Relaxed structures from a DFT study of Al on C's site at the coherent twin boundary on (111) in SiC (F-43m)

They can include metastable forms and reference structures, such as a clean host or a free molecule. Learned potentials proposed many of the starting structures, and made any amorphous part.

A guest at one site (AlC167Si168, charge -1), relaxed in r2SCAN:
336
Lattice="9.2414 -5.3355 0 0 10.671 0 0 0 35.2273" pbc="T T T"
C 4.62 -2.667 1.861
C 7.701 -2.667 1.862
C 0.001 0 1.862
C 3.081 0 1.862
C 6.161 0.001 1.861
C 1.541 2.668 1.862
C 4.623 2.669 1.862
C 7.704 2.668 1.861
C 0 5.334 1.861
C 3.082 5.334 1.861
C 6.163 5.337 1.861
C 1.541 8.002 1.862
Si 6.16 -3.555 2.492
Si 1.541 -0.889 2.492
Si 4.622 -0.889 2.494
Si 7.7 -0.888 2.492
Si 0.001 1.779 2.492
Si 3.082 1.779 2.492
Si 6.164 1.78 2.492
Si 1.541 4.446 2.494
Si 4.624 4.448 2.492
Si 7.702 4.447 2.494
Si 0.001 7.112 2.492
Si 3.081 7.112 2.492
C 6.157 -3.554 4.37
C 4.621 -0.889 4.373
C 7.697 -0.887 4.37
C -0.001 1.78 4.37
C 3.083 1.78 4.37
C 6.166 1.782 4.37
C 1.541 4.446 4.373
C 4.626 4.449 4.37
C 7.703 4.447 4.373
C 0.001 7.109 4.37
C 3.081 7.109 4.37
C 1.541 9.78 4.37
Si 7.696 -4.441 4.999
Si 6.16 -1.777 5.009
Si 9.235 -1.776 4.999
Si 1.541 0.89 5.001
Si 4.627 0.894 4.999
Si 7.702 0.89 5.008
Si 3.088 3.56 4.999
Si 6.164 3.558 5.009
Si 1.541 6.223 5.009
Si 4.622 6.225 5.008
Si 0.002 8.886 4.999
Si 3.08 8.886 4.999
C 7.689 -4.439 6.87
C 6.16 -1.777 6.891
C 9.23 -1.771 6.87
C 1.541 0.89 6.88
C 4.634 0.897 6.87
C 7.702 0.89 6.889
C 3.094 3.565 6.87
C 6.164 3.558 6.891
C 1.541 6.223 6.891
C 4.621 6.225 6.889
C 0.001 8.878 6.87
C 3.082 8.878 6.87
Si 4.622 -2.67 7.531
Si 7.702 -2.667 7.527
Si 3.109 -0.016 7.485
Si 6.164 0.001 7.531
Si 1.541 2.7 7.485
Si 4.622 2.668 7.527
Si 7.701 2.666 7.531
Si -0.001 5.337 7.531
Si 3.083 5.337 7.531
Si 6.16 5.336 7.531
Si 9.215 5.32 7.484
Si 1.541 8.003 7.527
C 3.132 -0.029 9.341
C 1.541 2.726 9.342
C 9.191 5.306 9.341
C 7.702 -2.668 9.421
C 6.167 -0.001 9.42
C 9.239 0.005 9.421
C 4.62 2.667 9.421
C 7.698 2.663 9.421
C 3.083 5.341 9.42
C 6.155 5.335 9.421
C 1.541 8.004 9.421
C 4.625 7.999 9.421
Si 1.54 0.889 9.776
Si 3.083 -1.781 10.054
Si 6.16 -1.778 10.058
Si 4.625 0.889 10.054
Si 7.701 0.889 10.061
Si -0.001 3.56 10.054
Si 3.082 3.561 10.054
Si 6.163 3.558 10.058
Si 9.239 3.554 10.054
Si 1.541 6.223 10.058
Si 4.621 6.225 10.061
Si 7.698 6.224 10.054
C 6.154 -1.774 11.947
C 9.194 -1.694 11.944
C 4.718 0.889 11.943
C 7.702 0.889 11.949
C 9.193 3.473 11.944
C 3.129 3.641 11.943
C 6.168 3.561 11.947
C 1.54 6.217 11.947
C 4.621 6.225 11.949
C 7.604 6.225 11.944
C 3.129 8.809 11.944
Al 1.54 0.889 11.961
Si 4.616 -0.886 12.574
Si 7.672 -0.858 12.576
Si 9.229 1.737 12.576
Si 6.203 1.788 12.576
Si 1.541 4.441 12.574
Si 7.706 4.449 12.574
Si 4.65 4.478 12.576
Si 3.093 7.074 12.576
Si 6.119 7.124 12.576
Si 9.001 -3.418 12.684
Si 3.321 1.917 12.684
Si 1.54 9.504 12.684
C 6.15 -3.548 14.479
C 4.614 -0.886 14.47
C 7.688 -0.884 14.479
C 6.172 1.787 14.479
C 1.54 4.439 14.47
C 7.708 4.45 14.47
C 4.634 4.451 14.479
C 0.002 7.1 14.479
C 3.078 7.1 14.479
C 9.19 -3.527 14.568
C 3.132 1.808 14.567
C 1.54 9.722 14.568
Si 7.671 -2.65 15.144
Si 0.001 0.001 15.107
Si 3.079 0.001 15.107
Si 6.155 0.008 15.099
Si 9.237 -0.01 15.099
Si 1.54 2.666 15.107
Si 4.651 2.685 15.144
Si 7.712 2.669 15.099
Si 3.085 5.326 15.099
Si 6.167 5.344 15.099
Si 1.54 7.968 15.144
Si 4.61 8.005 15.099
C 7.679 -2.655 17.029
C 3.082 -0.001 17.005
C 6.156 0.004 16.996
C 9.24 -0.007 16.996
C 1.54 2.669 17.005
C 4.643 2.681 17.029
C 7.707 2.67 16.996
C 3.081 5.329 16.996
C 6.166 5.339 16.996
C 9.24 5.335 17.005
C 1.54 7.977 17.029
C 4.614 8.006 16.996
Si 7.7 -4.442 17.624
Si 6.147 -1.771 17.632
Si 9.237 -1.781 17.624
Si 1.54 0.889 17.619
Si 4.621 0.894 17.624
Si 7.701 0.889 17.614
Si 3.085 3.555 17.624
Si 6.175 3.565 17.632
Si 1.54 6.209 17.632
Si 4.621 6.225 17.614
Si 0.004 8.889 17.624
Si 3.076 8.889 17.624
C 7.7 -4.446 19.517
C 6.152 -1.774 19.521
C 9.24 -1.779 19.517
C 1.54 0.889 19.514
C 4.621 0.89 19.517
C 7.701 0.889 19.509
C 3.081 3.557 19.517
C 6.169 3.562 19.521
C 1.54 6.215 19.521
C 4.62 6.225 19.509
C 0 8.891 19.517
C 3.08 8.892 19.517
Si 6.159 -3.556 20.133
Si 1.54 -0.889 20.135
Si 4.616 -0.887 20.14
Si 7.699 -0.889 20.133
Si 0 1.778 20.135
Si 3.08 1.778 20.135
Si 6.162 1.78 20.133
Si 1.54 4.441 20.14
Si 4.623 4.447 20.133
Si 7.705 4.448 20.14
Si 0 7.112 20.133
Si 3.08 7.112 20.133
C 6.16 -3.557 22.024
C 1.54 -0.889 22.026
C 4.618 -0.888 22.029
C 7.7 -0.889 22.024
C 0 1.778 22.026
C 3.08 1.778 22.026
C 6.162 1.779 22.024
C 1.54 4.444 22.029
C 4.621 4.447 22.024
C 7.703 4.447 22.029
C -0.001 7.113 22.024
C 3.08 7.113 22.024
Si 4.62 -2.668 22.646
Si 7.7 -2.668 22.645
Si 0.001 0 22.648
Si 3.079 0 22.648
Si 6.16 0 22.646
Si 1.54 2.666 22.648
Si 4.621 2.668 22.645
Si 7.702 2.668 22.646
Si -0.001 5.335 22.646
Si 3.08 5.335 22.646
Si 6.161 5.336 22.646
Si 1.54 8.003 22.645
C 4.62 -2.668 24.534
C 7.701 -2.668 24.533
C 0 0 24.535
C 3.08 0 24.535
C 6.161 0 24.534
C 1.54 2.667 24.535
C 4.621 2.668 24.533
C 7.701 2.667 24.534
C 0 5.335 24.534
C 3.08 5.335 24.534
C 6.161 5.336 24.534
C 1.54 8.003 24.533
Si 7.701 -4.446 25.161
Si 3.08 -1.779 25.161
Si 6.161 -1.779 25.161
Si 1.54 0.889 25.163
Si 4.62 0.889 25.161
Si 7.701 0.889 25.162
Si 0 3.557 25.161
Si 3.08 3.557 25.161
Si 6.161 3.557 25.161
Si 1.54 6.224 25.161
Si 4.62 6.225 25.162
Si 0 8.892 25.161
C 7.701 -4.446 27.053
C 3.08 -1.779 27.053
C 6.161 -1.779 27.053
C 1.54 0.889 27.054
C 4.621 0.889 27.053
C 7.701 0.889 27.053
C 0 3.557 27.053
C 3.081 3.557 27.053
C 6.161 3.557 27.053
C 1.54 6.225 27.053
C 4.621 6.225 27.053
C 0 8.892 27.053
Si 4.621 -2.668 27.676
Si 7.701 -2.668 27.676
Si 0 0 27.676
Si 3.081 0 27.676
Si 6.161 0 27.676
Si 1.54 2.668 27.676
Si 4.621 2.668 27.676
Si 7.701 2.668 27.676
Si 0 5.335 27.676
Si 3.081 5.335 27.676
Si 6.161 5.335 27.676
Si 1.54 8.003 27.676
C 4.621 -2.668 29.56
C 7.701 -2.668 29.56
C 0 0 29.56
C 3.081 0 29.56
C 6.161 0 29.56
C 1.541 2.668 29.56
C 4.621 2.668 29.56
C 7.702 2.668 29.56
C 0 5.335 29.56
C 3.081 5.335 29.56
C 6.161 5.335 29.56
C 1.541 8.003 29.56
Si 6.161 -3.557 30.187
Si 1.541 -0.889 30.187
Si 4.621 -0.889 30.187
Si 7.702 -0.889 30.187
Si 0 1.778 30.187
Si 3.081 1.778 30.187
Si 6.161 1.778 30.187
Si 1.541 4.446 30.187
Si 4.621 4.446 30.187
Si 7.702 4.446 30.187
Si 0 7.114 30.187
Si 3.081 7.114 30.187
C 6.161 -3.557 32.07
C 1.541 -0.889 32.07
C 4.621 -0.889 32.07
C 7.702 -0.889 32.07
C 0.001 1.779 32.07
C 3.081 1.779 32.07
C 6.162 1.779 32.07
C 1.541 4.446 32.07
C 4.621 4.446 32.07
C 7.702 4.446 32.07
C 0.001 7.114 32.07
C 3.081 7.114 32.07
Si 7.702 -4.446 32.698
Si 3.081 -1.778 32.698
Si 6.161 -1.778 32.698
Si 1.541 0.889 32.698
Si 4.621 0.889 32.698
Si 7.702 0.889 32.698
Si 0.001 3.557 32.698
Si 3.081 3.557 32.698
Si 6.162 3.557 32.698
Si 1.541 6.225 32.698
Si 4.621 6.225 32.698
Si 0.001 8.893 32.698
C 7.702 -4.446 34.579
C 3.081 -1.778 34.579
C 6.161 -1.778 34.579
C 1.541 0.889 34.58
C 4.621 0.89 34.579
C 7.702 0.889 34.579
C 0.001 3.557 34.579
C 3.081 3.557 34.579
C 6.162 3.557 34.579
C 1.541 6.225 34.579
C 4.621 6.225 34.579
C 0.001 8.893 34.579
Si 4.621 -2.667 35.209
Si 7.702 -2.667 35.209
Si 0.001 0 35.209
Si 3.081 0 35.209
Si 6.161 0.001 35.209
Si 1.541 2.668 35.209
Si 4.622 2.668 35.209
Si 7.703 2.668 35.209
Si 0.001 5.335 35.209
Si 3.081 5.335 35.209
Si 6.162 5.336 35.209
Si 1.541 8.003 35.209

A guest at one site (AlC167Si168, charge -1), relaxed in r2SCAN:
336
Lattice="9.2414 -5.3355 0 0 10.671 0 0 0 35.2273" pbc="T T T"
C 3.08 -0.065 1.782
C 1.483 2.701 1.782
C 4.677 2.701 1.782
C 7.695 -2.663 1.864
C 0.003 0.003 1.871
C 6.157 0.003 1.871
C 9.234 0.004 1.864
C 7.707 2.673 1.864
C 3.08 5.332 1.871
C 6.168 5.339 1.864
C 1.541 7.996 1.864
C 4.62 7.996 1.864
Si 3.08 1.779 2.196
Si 6.161 -3.556 2.504
Si 9.236 -3.553 2.501
Si 4.62 -0.894 2.501
Si 7.7 -0.888 2.506
Si 6.165 1.782 2.501
Si 1.535 4.449 2.501
Si 4.626 4.449 2.501
Si 7.702 4.447 2.506
Si 0 7.115 2.504
Si 3.08 7.113 2.506
Si 1.54 9.777 2.501
C 6.16 -3.556 4.393
C 9.144 -3.555 4.393
C 4.668 -0.974 4.393
C 7.707 -0.892 4.395
Al 3.08 1.779 4.382
C 6.258 1.781 4.393
C 7.695 4.443 4.395
C 1.49 4.53 4.393
C 4.671 4.531 4.393
C 0 7.114 4.393
C 3.08 7.122 4.395
C 1.492 9.697 4.393
Si 3.08 -1.775 5.022
Si 6.189 -1.809 5.022
Si 7.743 0.881 5.022
Si 9.212 3.526 5.022
Si 0.002 3.556 5.022
Si 6.158 3.556 5.022
Si 7.659 6.216 5.022
Si 1.527 6.266 5.022
Si 4.634 6.266 5.022
Si 1.306 0.755 5.124
Si 4.855 0.755 5.124
Si 3.08 3.828 5.124
C 3.08 -1.772 6.919
C 6.173 -1.783 6.925
C 7.712 0.881 6.925
C 0.005 3.555 6.919
C 6.156 3.555 6.919
C 9.228 3.552 6.925
C 1.542 6.239 6.925
C 4.618 6.239 6.925
C 7.69 6.217 6.925
C 1.491 0.861 7.008
C 4.67 0.861 7.008
C 3.08 3.614 7.008
Si 4.626 -2.658 7.551
Si 7.706 -2.677 7.551
Si 3.08 0.002 7.555
Si 6.19 -0.016 7.593
Si 1.541 2.668 7.555
Si 4.619 2.668 7.555
Si 7.696 2.659 7.551
Si 0.01 5.336 7.551
Si 6.15 5.337 7.551
Si 9.212 5.319 7.593
Si 3.08 5.369 7.593
Si 1.534 8.013 7.551
C 4.624 -2.66 9.454
C 7.705 -2.674 9.453
C 3.08 0 9.457
C 6.182 -0.012 9.482
C 1.539 2.668 9.457
C 4.621 2.668 9.457
C 7.697 2.662 9.454
C 0.007 5.335 9.453
C 6.153 5.335 9.453
C 9.22 5.324 9.482
C 3.08 5.361 9.482
C 1.537 8.011 9.454
Si 3.08 -1.775 10.072
Si 6.168 -1.784 10.082
Si 1.534 0.887 10.07
Si 4.626 0.887 10.07
Si 7.71 0.886 10.082
Si 0.003 3.556 10.072
Si 3.08 3.564 10.071
Si 6.158 3.556 10.072
Si 9.233 3.552 10.082
Si 1.539 6.235 10.082
Si 4.621 6.235 10.082
Si 7.692 6.221 10.082
C 3.08 -1.779 11.965
C 6.162 -1.782 11.972
C 1.539 0.889 11.965
C 4.622 0.889 11.965
C 7.705 0.891 11.972
C -0.001 3.558 11.965
C 3.08 3.559 11.965
C 6.161 3.558 11.965
C 9.24 3.553 11.972
C 1.537 6.228 11.972
C 4.623 6.228 11.972
C 7.696 6.226 11.972
Si 6.161 -3.557 12.596
Si 9.24 -3.557 12.586
Si 1.539 -0.889 12.586
Si 4.621 -0.889 12.586
Si 7.702 -0.889 12.589
Si 3.08 1.779 12.583
Si 6.161 1.779 12.586
Si 1.54 4.447 12.586
Si 4.621 4.447 12.586
Si 7.7 4.446 12.589
Si 0 7.114 12.596
Si 3.08 7.116 12.589
C 6.161 -3.557 14.484
C 1.54 -0.889 14.477
C 4.62 -0.889 14.477
C 7.701 -0.889 14.479
C 0 1.779 14.477
C 3.08 1.779 14.476
C 6.161 1.779 14.477
C 1.54 4.447 14.477
C 4.621 4.447 14.477
C 7.7 4.446 14.479
C 0 7.114 14.484
C 3.08 7.115 14.479
Si 4.62 -2.667 15.101
Si 7.701 -2.667 15.101
Si 0 0 15.099
Si 3.08 0.001 15.098
Si 6.161 0 15.099
Si 1.54 2.668 15.098
Si 4.62 2.668 15.098
Si 7.7 2.668 15.101
Si 0 5.335 15.101
Si 3.08 5.336 15.099
Si 6.16 5.335 15.101
Si 1.54 8.004 15.101
C 4.62 -2.667 16.989
C 7.701 -2.667 16.989
C 0 0 16.988
C 3.08 0.001 16.987
C 6.161 0 16.988
C 1.54 2.668 16.987
C 4.62 2.668 16.987
C 7.7 2.668 16.989
C 0 5.335 16.989
C 3.08 5.336 16.988
C 6.16 5.335 16.989
C 1.54 8.004 16.989
Si 7.701 -4.446 17.611
Si 3.08 -1.778 17.612
Si 6.161 -1.778 17.611
Si 1.54 0.89 17.61
Si 4.62 0.89 17.61
Si 7.701 0.889 17.611
Si 0 3.557 17.612
Si 3.08 3.557 17.61
Si 6.16 3.557 17.612
Si 1.54 6.225 17.611
Si 4.62 6.225 17.611
Si 0 8.893 17.611
C 7.701 -4.446 19.498
C 3.08 -1.778 19.498
C 6.161 -1.778 19.498
C 1.54 0.89 19.498
C 4.62 0.89 19.498
C 7.701 0.89 19.498
C 0 3.557 19.498
C 3.08 3.557 19.498
C 6.16 3.557 19.498
C 1.54 6.225 19.498
C 4.62 6.225 19.498
C 0 8.893 19.498
Si 6.161 -3.557 20.122
Si 1.54 -0.889 20.122
Si 4.621 -0.889 20.122
Si 7.701 -0.889 20.123
Si 0 1.779 20.122
Si 3.08 1.779 20.122
Si 6.161 1.779 20.122
Si 1.54 4.447 20.122
Si 4.62 4.447 20.122
Si 7.701 4.447 20.123
Si 0 7.114 20.122
Si 3.08 7.115 20.123
C 6.161 -3.557 22.008
C 1.54 -0.889 22.008
C 4.621 -0.889 22.008
C 7.701 -0.889 22.008
C 0 1.779 22.008
C 3.08 1.779 22.007
C 6.161 1.779 22.008
C 1.54 4.447 22.008
C 4.62 4.447 22.008
C 7.701 4.447 22.008
C 0 7.114 22.008
C 3.08 7.115 22.008
Si 4.621 -2.667 22.633
Si 7.701 -2.667 22.633
Si 0 0 22.633
Si 3.08 0 22.633
Si 6.161 0 22.633
Si 1.54 2.668 22.633
Si 4.621 2.668 22.633
Si 7.701 2.668 22.633
Si 0 5.336 22.633
Si 3.08 5.336 22.633
Si 6.161 5.336 22.633
Si 1.54 8.004 22.633
C 4.621 -2.667 24.516
C 7.701 -2.667 24.516
C 0 0 24.516
C 3.08 0 24.516
C 6.161 0 24.516
C 1.54 2.668 24.516
C 4.621 2.668 24.516
C 7.701 2.668 24.516
C 0 5.336 24.516
C 3.08 5.336 24.516
C 6.161 5.336 24.516
C 1.54 8.004 24.516
Si 7.701 -4.446 25.149
Si 3.08 -1.778 25.149
Si 6.161 -1.778 25.149
Si 1.54 0.89 25.148
Si 4.62 0.89 25.148
Si 7.701 0.89 25.149
Si 0 3.558 25.149
Si 3.08 3.557 25.148
Si 6.161 3.558 25.149
Si 1.54 6.225 25.149
Si 4.621 6.225 25.149
Si 0 8.893 25.149
C 7.701 -4.445 27.036
C 3.08 -1.779 27.036
C 6.16 -1.778 27.036
C 1.541 0.89 27.035
C 4.62 0.89 27.035
C 7.701 0.89 27.036
C -0.001 3.558 27.036
C 3.08 3.557 27.035
C 6.161 3.558 27.036
C 1.54 6.225 27.036
C 4.621 6.225 27.036
C 0 8.893 27.036
Si 4.621 -2.668 27.665
Si 7.7 -2.667 27.665
Si 0.001 0.001 27.662
Si 3.08 0 27.664
Si 6.16 0.001 27.662
Si 1.54 2.668 27.664
Si 4.621 2.668 27.664
Si 7.702 2.668 27.665
Si -0.001 5.336 27.665
Si 3.08 5.335 27.662
Si 6.161 5.336 27.665
Si 1.54 8.003 27.665
C 7.7 -2.667 29.544
C 0.002 0.002 29.54
C 3.08 0 29.543
C 6.159 0.002 29.54
C 9.24 0.001 29.544
C 1.54 2.668 29.543
C 4.621 2.668 29.543
C 7.702 2.669 29.544
C 3.08 5.334 29.54
C 6.162 5.337 29.544
C 1.54 8.002 29.544
C 4.621 8.002 29.544
Si 6.161 -3.557 30.179
Si 1.54 -0.89 30.174
Si 4.621 -0.89 30.174
Si 7.697 -0.886 30.173
Si -0.001 1.779 30.174
Si 3.08 1.779 30.175
Si 6.161 1.779 30.174
Si 1.54 4.447 30.174
Si 4.621 4.447 30.174
Si 7.705 4.449 30.173
Si 0 7.114 30.179
Si 3.08 7.11 30.173
C 7.692 -0.884 32.049
C 7.71 4.452 32.049
C 3.08 7.105 32.049
C 6.161 -3.557 32.061
C 9.24 -3.555 32.052
C 4.62 -0.891 32.052
C 3.08 1.779 32.053
C 6.162 1.781 32.052
C 1.538 4.447 32.052
C 4.623 4.447 32.052
C 0 7.115 32.061
C 1.541 9.78 32.052
Si 7.704 -4.444 32.692
Si 6.158 -1.776 32.692
Si 9.23 -1.772 32.675
Si 1.538 0.889 32.683
Si 4.622 0.889 32.683
Si 7.698 0.892 32.692
Si 3.08 3.56 32.683
Si 6.172 3.564 32.675
Si 1.54 6.222 32.692
Si 4.621 6.222 32.692
Si 0.003 8.895 32.692
Si 3.08 8.88 32.675
C 9.219 -1.765 34.541
C 6.183 3.57 34.541
C 3.08 8.868 34.541
C 7.705 -4.442 34.575
C 6.156 -1.777 34.575
C 1.538 0.889 34.559
C 4.623 0.889 34.559
C 7.697 0.894 34.575
C 3.08 3.56 34.559
C 1.539 6.22 34.575
C 4.622 6.22 34.575
C 0.005 8.895 34.575
Si 7.697 -2.662 35.206
Si 0.004 0.003 35.211
Si 3.08 -0.031 35.164
Si 6.157 0.003 35.211
Si 9.235 0.001 35.207
Si 1.513 2.684 35.164
Si 4.648 2.684 35.164
Si 7.705 2.673 35.207
Si 3.08 5.331 35.211
Si 6.167 5.337 35.207
Si 1.543 7.998 35.206
Si 4.618 7.998 35.207
